Relaxed crystal structures

Mg4Sb2O9 (P-1), relaxed in r2SCAN:
{"group": "P-1", "cell": {"a": 5.176, "b": 5.561, "c": 11.702, "alpha": 98.17, "beta": 102.75, "gamma": 90.72}, "sites": [["Mg", "2i", 0.0367, 0.344, 0.0968], ["Mg", "2i", 0.1178, 0.8305, 0.2298], ["Mg", "2i", 0.2752, 0.015, 0.579], ["Mg", "2i", 0.3862, 0.6715, 0.7674], ["Sb", "2i", 0.2142, 0.5303, 0.4264], ["Sb", "2i", 0.4427, 0.1506, 0.8937], ["O", "2i", 0.0746, 0.8491, 0.4036], ["O", "2i", 0.1265, 0.9185, 0.8342], ["O", "2i", 0.1397, 0.636, 0.5962], ["O", "2i", 0.2078, 0.6814, 0.0671], ["O", "2i", 0.2233, 0.4065, 0.8332], ["O", "2i", 0.2817, 0.4773, 0.2715], ["O", "2i", 0.3777, 0.1734, 0.0583], ["O", "2i", 0.4362, 0.2704, 0.4974], ["O", "2i", 0.484, 0.9831, 0.2637]]}

Sr2MgWO6 (Fm-3m), relaxed in r2SCAN:
{"group": "Fm-3m", "cell": {"a": 7.908}, "sites": [["Sr", "8c", 0.25, 0.25, 0.25], ["Mg", "4a", 0, 0, 0], ["W", "4b", 0.5, 0.5, 0.5], ["O", "24e", 0.2579, 0, 0]]}
